Relaxed structures from a DFT study of the aqueous equilibrium C3H5N2⁺ ⇌ C3H4N2 + H⁺; ligand, in any protonation state: pyrazole

They can include metastable forms and fragments. Learned potentials proposed many of the starting structures.

A dissolved species (3 C, 5 H and 2 N atoms, charge +1, singlet), relaxed in B3LYP-D4 in a continuum of water:
10
pbc="F F F"
C 0.421 -0.195 1.075
C 0.566 0.999 0.364
C -0.081 0.794 -0.856
N -0.576 -0.452 -0.854
N -0.274 -1.047 0.307
H 0.761 -0.493 2.064
H 1.077 1.899 0.693
H -0.222 1.444 -1.717
H -1.106 -0.943 -1.577
H -0.567 -2.007 0.501

A dissolved species with 12 outer waters (3 C, 29 H, 2 N and 12 O atoms, charge +1, singlet), relaxed in B3LYP-D4 in a continuum of water:
46
pbc="F F F"
C -0.833 0.93 5.198
C -0.29 2.217 5.148
C 0.018 2.435 3.802
N -0.327 1.338 3.113
N -0.84 0.43 3.954
H -1.212 0.343 6.032
H -0.14 2.903 5.978
H 0.457 3.292 3.296
H -0.248 1.122 2.08
H -1.172 -0.517 3.589
O -0.01 1.973 -1.801
H 0.077 2.937 -1.829
H -0.817 1.751 -2.34
O -2.528 -0.849 0.482
H -1.741 -0.239 0.495
H -3.298 -0.283 0.645
O -1.639 -1.914 2.931
H -0.799 -2.387 2.704
H -2.027 -1.648 2.067
O 1.889 0.28 -2.871
H 1.266 0.968 -2.538
H 2.16 0.566 -3.774
O -2.109 1.106 -3.267
H -2.232 0.192 -2.911
H -2.951 1.558 -3.105
O -2.231 -1.406 -2.178
H -2.881 -2.045 -2.506
H -2.431 -1.281 -1.215
O 1.403 -1.553 0.166
H 1.038 -1.853 -0.707
H 2.284 -1.173 -0.064
O 0.483 -2.066 -2.356
H 0.933 -1.247 -2.669
H -0.476 -1.849 -2.341
O 3.664 -0.363 -0.892
H 3.965 0.443 -0.446
H 3.105 -0.049 -1.647
O 2.684 0.996 -5.427
H 3.231 1.797 -5.445
H 1.932 1.204 -6.004
O 0.779 -3.053 2.341
H 1.068 -2.567 1.528
H 0.764 -3.988 2.089
O -0.236 0.573 0.538
H 0.405 -0.177 0.415
H -0.138 1.151 -0.258

A dissolved species with 12 outer waters (3 C, 29 H, 2 N and 12 O atoms, charge +1, singlet), relaxed in B3LYP-D4 in a continuum of water:
46
pbc="F F F"
C 2.222 2.584 1.095
C 1.454 3.445 1.884
C 0.129 3.207 1.507
N 0.13 2.267 0.551
N 1.391 1.891 0.305
H 3.297 2.422 1.045
H 1.811 4.149 2.631
H -0.806 3.642 1.854
H -0.685 1.788 0.066
H 1.593 1.128 -0.394
O 0.358 -0.304 2.921
H 0.586 0.635 3.016
H 0.421 -0.667 3.819
O -4.58 -0.246 1.583
H -3.642 -0.548 1.62
H -4.796 0.027 2.487
O -0.704 -2.856 -0.193
H 0.168 -2.632 0.202
H -0.736 -2.307 -1.009
O 4.067 -1.414 -2.104
H 4.25 -1.793 -1.209
H 4.807 -0.815 -2.284
O -0.686 -0.984 -2.282
H -1.012 -1.058 -3.209
H -1.216 -0.281 -1.843
O 1.745 -0.181 -1.371
H 0.949 -0.502 -1.862
H 2.559 -0.579 -1.766
O -1.859 0.854 -0.574
H -2.759 1.263 -0.6
H -1.922 0.182 0.154
O -4.464 1.71 -0.349
H -4.592 1.072 0.397
H -4.564 2.588 0.047
O 1.662 -1.767 0.888
H 1.67 -1.146 0.12
H 1.302 -1.245 1.637
O -1.929 -1.002 1.435
H -1.571 -1.754 0.9
H -1.19 -0.729 2.021
O 4.271 -2.495 0.433
H 4.886 -2.03 1.021
H 3.369 -2.237 0.746
O -1.513 -1.284 -4.908
H -1.419 -0.477 -5.437
H -2.451 -1.521 -4.992

A dissolved species with 12 outer waters (3 C, 29 H, 2 N and 12 O atoms, charge +1, singlet), relaxed in B3LYP-D4 in a continuum of water:
46
pbc="F F F"
C 2.454 2.029 2.428
C 2.962 3.131 1.735
C 2.316 3.116 0.496
N 1.483 2.066 0.471
N 1.565 1.411 1.637
H 2.666 1.647 3.424
H 3.701 3.847 2.085
H 2.394 3.779 -0.362
H 0.828 1.756 -0.307
H 0.999 0.538 1.833
O -2.541 2.458 -1.838
H -2.732 3.113 -1.149
H -3.205 1.734 -1.698
O 2.721 -1.226 -3.444
H 3.665 -1.15 -3.649
H 2.681 -1.377 -2.469
O -1.84 -1.305 3.768
H -2.588 -1.528 3.156
H -2.127 -0.509 4.241
O -4.319 0.412 -1.48
H -3.852 -0.416 -1.208
H -4.767 0.188 -2.309
O 2.397 -1.519 -0.69
H 1.409 -1.454 -0.695
H 2.691 -0.642 -0.394
O -2.983 -1.829 -0.591
H -2.002 -1.664 -0.619
H -3.13 -2.635 -1.11
O 1.32 1.104 -3.834
H 1.835 0.262 -3.742
H 0.783 0.985 -4.632
O 2.258 -2.75 1.859
H 3.062 -2.583 2.374
H 2.452 -2.399 0.96
O -3.848 -1.949 2.028
H -4.182 -2.845 2.189
H -3.539 -1.955 1.089
O -0.35 -1.222 -0.533
H -0.332 -0.308 -0.918
H -0.24 -1.085 0.442
O 0.247 -0.885 2.101
H -0.477 -1.033 2.765
H 0.918 -1.602 2.201
O -0.118 1.285 -1.534
H 0.349 1.256 -2.408
H -0.983 1.754 -1.666
